Relaxed structures: R-3m TlErS2(0001) on Fm-3m SnTe(111)

8 cells of TlErS2(0001) on 6 of SnTe(111), with [1-210] along [11-2]; the film is strained by −1.6% and −1.6% in the plane and +1.2% along its normal. The learned potential PET-MAD placed the film on the substrate, for up to three pairs of terminations. DFT then relaxed up to 6 Å on each side of the interface, with the rest of the substrate held and the rest of the film rigid, and the same atoms of each slab alone.

The interface (24 Er, 48 S, 42 Sn, 42 Te and 24 Tl atoms), relaxed in r2SCAN+rVV10:
180
Lattice="-6.7216 -3.8807 0 6.7216 -11.6422 0 0 0 64" pbc="T T F"
Sn 2.183 -9.09 7.389
Sn -0.057 -5.209 7.389
Sn -2.298 -1.329 7.389
Te 2.282 -14.194 8.92
Te 4.452 -10.363 8.86
Te 0.041 -10.313 8.92
Te 2.212 -6.482 8.86
Te -2.199 -6.432 8.92
Te -0.029 -2.602 8.86
Sn 2.186 -11.666 10.608
Sn -0.054 -7.785 10.608
Sn -2.295 -3.905 10.608
Sn 4.451 -7.787 10.916
Sn 2.211 -3.907 10.916
Sn -0.03 -0.026 10.916
Te -0.022 -12.947 12.578
Te 4.518 -12.909 12.645
Te -2.263 -9.066 12.578
Te 2.277 -9.029 12.645
Te -4.503 -5.185 12.578
Te 0.037 -5.148 12.645
Sn 0 -10.349 14.451
Sn 4.481 -10.349 14.451
Sn -2.24 -6.468 14.451
Sn 2.24 -6.468 14.451
Sn -4.481 -2.587 14.451
Sn 0 -2.587 14.451
Te 2.24 -11.642 16.28
Te 0 -7.761 16.28
Te 4.481 -7.761 16.28
Te -2.241 -3.881 16.28
Te 2.241 -3.881 16.28
Te 0 0 16.28
Sn 0 -12.936 18.11
Sn -2.24 -9.055 18.11
Sn 2.24 -9.055 18.11
Sn -4.481 -5.174 18.11
Sn 0 -5.174 18.11
Sn -2.24 -1.294 18.11
Te 0 -10.349 19.939
Te 4.481 -10.349 19.939
Te -2.24 -6.468 19.939
Te 2.24 -6.468 19.939
Te -4.481 -2.587 19.939
Te 0 -2.587 19.939
Sn 2.24 -11.642 21.769
Sn 0 -7.761 21.769
Sn 4.481 -7.761 21.769
Sn -2.241 -3.881 21.769
Sn 2.241 -3.881 21.769
Sn 0 0 21.769
Te 0 -12.936 23.598
Te -2.24 -9.055 23.598
Te 2.24 -9.055 23.598
Te -4.481 -5.174 23.598
Te 0 -5.174 23.598
Te -2.24 -1.294 23.598
Sn 0 -10.349 25.427
Sn 4.481 -10.349 25.427
Sn -2.24 -6.468 25.427
Sn 2.24 -6.468 25.427
Sn -4.481 -2.587 25.427
Sn 0 -2.587 25.427
Te 2.24 -11.658 27.218
Te -2.259 -3.892 27.239
Te 0.002 -15.514 27.253
Te -2.243 -11.63 27.283
Te -0.034 -7.775 27.253
Te 2.221 -3.888 27.303
Sn 0.045 -12.923 28.891
Sn -2.232 -9.034 28.929
Sn -4.433 -5.143 28.946
Sn 2.288 -9.027 29.232
Sn 0.012 -5.149 29.289
Sn -2.167 -1.269 29.252
Te 4.564 -10.298 30.883
Te -0.011 -10.385 30.981
Te 2.206 -6.525 30.952
Te -2.37 -6.414 30.987
Te -4.463 -2.593 30.959
Te -0.032 -2.612 31.004
Sn 2.398 -11.531 32.291
Sn -0.045 -7.74 32.349
Sn -2.209 -3.834 32.507
Tl -5.354 -5.441 34.501
Tl 1.109 -13.365 34.62
Tl 1.377 -5.391 34.556
Tl 1.509 -9.389 34.672
S 0.183 -7.409 36.447
S 0.147 -3.511 36.442
S 0.117 -15.211 36.513
S 3.447 -13.247 36.474
S 0.161 -11.287 36.454
S -3.236 -9.352 36.491
S 3.528 -9.349 36.535
S -3.232 -5.474 36.482
Er -0.994 -5.474 37.94
Er -0.979 -13.233 38.013
Er 2.395 -11.306 37.994
Er -0.992 -9.336 37.951
Er -4.336 -7.404 37.981
Er 2.393 -7.396 38.01
Er -4.336 -3.549 37.988
Er -1.031 -1.615 37.969
S 1.251 -13.237 39.506
S -2.073 -11.276 39.49
S 4.632 -11.298 39.498
S 1.238 -9.354 39.486
S -2.081 -7.406 39.469
S -5.5 -5.481 39.492
S 1.233 -5.462 39.489
S -2.093 -3.554 39.484
Tl 0.136 -15.173 41.753
Tl 3.497 -13.233 41.753
Tl 0.136 -11.293 41.753
Tl -3.225 -9.352 41.753
Tl 3.497 -9.352 41.753
Tl 0.136 -7.412 41.753
Tl -3.225 -5.471 41.753
Tl 0.136 -3.531 41.753
S -0.984 -13.237 44.029
S 2.376 -11.297 44.029
S -0.984 -9.357 44.029
S -4.345 -7.416 44.029
S 2.376 -7.416 44.029
S -0.984 -5.476 44.029
S -4.345 -3.536 44.029
S -0.984 -1.595 44.029
Er 1.256 -13.236 45.534
Er -2.105 -11.296 45.534
Er 4.617 -11.296 45.534
Er 1.256 -9.355 45.534
Er -2.105 -7.415 45.534
Er -5.466 -5.475 45.534
Er 1.256 -5.475 45.534
Er -2.105 -3.534 45.534
S 0.135 -15.177 47.042
S 3.496 -13.236 47.042
S 0.135 -11.296 47.042
S -3.226 -9.355 47.042
S 3.496 -9.355 47.042
S 0.135 -7.415 47.042
S -3.226 -5.475 47.042
S 0.135 -3.534 47.042
Tl -0.984 -13.233 49.316
Tl 2.377 -11.293 49.316
Tl -0.984 -9.352 49.316
Tl -4.345 -7.412 49.316
Tl 2.377 -7.412 49.316
Tl -0.984 -5.471 49.316
Tl -4.345 -3.531 49.316
Tl -0.984 -1.591 49.316
S 1.286 -13.232 51.568
S -2.136 -11.292 51.582
S 4.586 -11.292 51.582
S 1.286 -9.351 51.568
S -2.136 -7.411 51.582
S -5.435 -5.471 51.568
S 1.286 -5.471 51.568
S -2.136 -3.531 51.582
Er 0.119 -15.173 53.089
Er 3.512 -13.233 53.148
Er 0.119 -11.293 53.089
Er -3.21 -9.352 53.148
Er 3.512 -9.352 53.148
Er 0.119 -7.412 53.089
Er -3.21 -5.471 53.148
Er 0.119 -3.531 53.089
S -0.966 -13.23 54.632
S -0.966 -9.35 54.632
S -0.966 -5.469 54.632
S -0.966 -1.588 54.632
S 2.346 -11.292 54.687
S -4.376 -7.411 54.687
S 2.346 -7.411 54.687
S -4.376 -3.53 54.687
Tl 1.157 -13.23 56.558
Tl 1.157 -9.35 56.558
Tl -5.564 -5.469 56.558
Tl 1.157 -5.469 56.558

The strained slab of R-3m TlErS2(0001) alone (24 Er, 48 S and 24 Tl atoms), relaxed in r2SCAN+rVV10:
96
Lattice="-6.7216 -3.8807 0 6.7216 -11.6422 0 0 0 35.84" pbc="T T F"
Tl 1.371 -13.226 6.976
Tl 1.371 -9.345 6.976
Tl -5.351 -5.465 6.976
Tl 1.371 -5.465 6.976
S 0.176 -15.166 8.834
S 0.176 -11.286 8.834
S 0.176 -7.405 8.835
S 0.176 -3.524 8.835
S 3.5 -13.226 8.884
S -3.222 -9.346 8.884
S 3.5 -9.346 8.884
S -3.222 -5.465 8.884
Er -0.982 -13.226 10.345
Er -0.982 -9.345 10.345
Er -0.982 -5.464 10.345
Er -0.982 -1.584 10.345
Er 2.406 -11.285 10.381
Er -4.315 -7.405 10.381
Er 2.406 -7.405 10.381
Er -4.315 -3.524 10.381
S 1.249 -13.226 11.876
S -2.063 -11.285 11.863
S 4.659 -11.285 11.863
S 1.249 -9.345 11.876
S -2.063 -7.404 11.863
S -5.473 -5.464 11.876
S 1.249 -5.464 11.876
S -2.063 -3.524 11.863
Tl 0.153 -15.165 14.144
Tl 3.514 -13.224 14.144
Tl 0.153 -11.284 14.144
Tl -3.207 -9.344 14.144
Tl 3.514 -9.344 14.144
Tl 0.153 -7.403 14.144
Tl -3.207 -5.463 14.144
Tl 0.153 -3.523 14.144
S -0.967 -13.229 16.42
S 2.394 -11.289 16.42
S -0.967 -9.348 16.42
S -4.328 -7.408 16.42
S 2.394 -7.408 16.42
S -0.967 -5.468 16.42
S -4.328 -3.527 16.42
S -0.967 -1.587 16.42
Er 1.273 -13.228 17.925
Er -2.087 -11.287 17.925
Er 4.634 -11.287 17.925
Er 1.273 -9.347 17.925
Er -2.088 -7.407 17.925
Er -5.448 -5.466 17.925
Er 1.273 -5.466 17.925
Er -2.087 -3.526 17.925
S 0.152 -15.168 19.433
S 3.513 -13.228 19.433
S 0.152 -11.287 19.433
S -3.209 -9.347 19.433
S 3.513 -9.347 19.433
S 0.152 -7.407 19.433
S -3.209 -5.466 19.433
S 0.152 -3.526 19.433
Tl -0.967 -13.224 21.707
Tl 2.394 -11.284 21.707
Tl -0.967 -9.344 21.707
Tl -4.328 -7.403 21.707
Tl 2.394 -7.403 21.707
Tl -0.967 -5.463 21.707
Tl -4.328 -3.523 21.707
Tl -0.967 -1.582 21.707
S 1.304 -13.224 23.959
S -2.119 -11.284 23.973
S 4.603 -11.284 23.973
S 1.304 -9.343 23.959
S -2.119 -7.403 23.973
S -5.418 -5.462 23.959
S 1.304 -5.462 23.959
S -2.119 -3.522 23.973
Er 0.136 -15.165 25.48
Er 3.529 -13.224 25.539
Er 0.136 -11.284 25.48
Er -3.192 -9.344 25.539
Er 3.529 -9.344 25.539
Er 0.136 -7.403 25.48
Er -3.192 -5.463 25.539
Er 0.136 -3.523 25.48
S -0.949 -13.222 27.023
S -0.949 -9.341 27.023
S -0.949 -5.46 27.023
S -0.949 -1.58 27.023
S 2.363 -11.283 27.077
S -4.359 -7.403 27.077
S 2.363 -7.403 27.077
S -4.359 -3.522 27.077
Tl 1.175 -13.222 28.949
Tl 1.174 -9.341 28.949
Tl -5.547 -5.46 28.949
Tl 1.175 -5.46 28.949
